Relaxed surfaces of LiV2N3 (Cmcm)

Miller indices refer to the conventional cell with roughly a = 10.0 Å, b = 5.9 Å, c = 4.1 Å. A slab's termination, or an adsorbate's site, needn't be the most stable one. Unless it was free, the lattice is the bulk crystal's, which may come from another functional.

A (010) slab with S added as an adsorbate (12 Li, 36 N, 1 S and 24 V atoms, net moment 2.2 μB), relaxed in r2SCAN with the first 36 atoms held:
73
Lattice="8.2254 0 0 0 9.9474 0 0 0 24.602" pbc="T T F"
Li 1.016 0 6.278
Li 5.128 0 6.278
N 3.072 0 6.432
N 7.185 0 6.431
V 3.07 1.616 7.204
V 7.183 1.616 7.204
N 1.018 1.884 7.212
N 5.131 1.884 7.212
N 1.018 8.064 7.212
N 5.131 8.064 7.212
V 3.07 8.331 7.204
V 7.183 8.331 7.204
V 1.018 1.667 9.031
V 5.131 1.667 9.031
Li 1.018 4.974 9.036
Li 5.131 4.974 9.037
V 1.018 8.281 9.031
V 5.131 8.281 9.031
N 3.075 1.769 9.084
N 7.188 1.768 9.084
N 3.075 8.179 9.084
N 7.188 8.179 9.084
N 3.074 4.974 9.325
N 7.187 4.974 9.325
N 1.017 0 9.775
N 5.13 0 9.775
N 1.018 3.247 10.126
N 5.131 3.247 10.126
V 3.077 3.346 10.098
V 7.19 3.346 10.098
V 3.077 6.601 10.098
V 7.19 6.601 10.098
N 1.018 6.7 10.126
N 5.131 6.7 10.126
Li 3.074 0 10.169
Li 7.187 0 10.169
Li 5.14 0.04 11.91
N 7.187 3.236 11.971
V 1.026 3.332 11.999
N 3.075 3.264 11.985
V 5.116 3.359 12.01
V 1.017 6.592 12.019
V 5.132 6.612 11.997
N 3.072 6.724 11.966
N 7.188 6.707 11.987
Li 1.007 9.932 11.956
N 3.052 0.005 12.262
N 7.211 0.02 12.316
N 1.022 4.966 12.74
N 5.128 4.984 12.776
N 1.018 1.762 13.033
N 5.133 1.786 13.037
N 5.114 8.231 12.96
V 3.087 8.346 12.994
V 7.214 1.646 13.055
V 3.041 1.699 13.094
Li 3.063 4.988 13.124
Li 7.199 4.981 13.126
N 1.026 8.115 13.142
V 7.152 8.279 13.11
N 6.953 8.129 14.82
V 5.058 8.45 14.835
V 0.962 1.517 14.919
V 5.219 1.675 14.912
N 3.042 1.914 14.86
N 7.204 1.872 14.92
N 3.146 8.218 14.897
V 1.296 8.206 15.026
N 5.133 0.097 15.686
N 1.03 9.891 15.727
Li 3.094 0.124 15.948
Li 7.189 9.88 15.916
S 0.968 6.556 16.252

A (010) slab (12 Li, 36 N and 24 V atoms, net moment 0.1 μB), relaxed in r2SCAN with the first 36 atoms held:
72
Lattice="8.2254 0 0 0 9.9474 0 0 0 24.602" pbc="T T F"
Li 1.016 0 6.278
Li 5.128 0 6.278
N 3.072 0 6.432
N 7.185 0 6.431
V 3.07 1.616 7.204
V 7.183 1.616 7.204
N 1.018 1.884 7.212
N 5.131 1.884 7.212
N 1.018 8.064 7.212
N 5.131 8.064 7.212
V 3.07 8.331 7.204
V 7.183 8.331 7.204
V 1.018 1.667 9.031
V 5.131 1.667 9.031
Li 1.018 4.974 9.036
Li 5.131 4.974 9.037
V 1.018 8.281 9.031
V 5.131 8.281 9.031
N 3.075 1.769 9.084
N 7.188 1.768 9.084
N 3.075 8.179 9.084
N 7.188 8.179 9.084
N 3.074 4.974 9.325
N 7.187 4.974 9.325
N 1.017 0 9.775
N 5.13 0 9.775
N 1.018 3.247 10.126
N 5.131 3.247 10.126
V 3.077 3.346 10.098
V 7.19 3.346 10.098
V 3.077 6.601 10.098
V 7.19 6.601 10.098
N 1.018 6.7 10.126
N 5.131 6.7 10.126
Li 3.074 0 10.169
Li 7.187 0 10.169
Li 1.017 0.001 11.936
Li 5.13 0.002 11.936
N 3.073 3.248 11.977
N 7.185 3.247 11.976
V 1.016 3.347 12.004
V 5.127 3.347 12.004
V 1.014 6.602 12.004
V 5.128 6.602 12.004
N 3.073 6.702 11.976
N 7.185 6.702 11.976
N 3.073 0.001 12.327
N 7.187 0.002 12.326
N 1.017 4.975 12.777
N 5.13 4.975 12.777
N 1.017 1.77 13.02
N 5.129 1.769 13.02
N 1.016 8.18 13.019
N 5.129 8.182 13.019
V 3.072 1.667 13.072
V 7.187 1.667 13.071
Li 3.073 4.975 13.066
Li 7.186 4.975 13.066
V 3.074 8.282 13.07
V 7.185 8.282 13.071
V 1.02 1.616 14.9
V 5.133 1.617 14.898
N 3.074 1.884 14.891
N 7.185 1.883 14.891
N 3.074 8.065 14.89
N 7.185 8.065 14.89
V 1.022 8.332 14.898
V 5.133 8.332 14.898
N 1.019 0 15.67
N 5.131 0 15.669
Li 3.075 0.001 15.828
Li 7.188 0.001 15.828
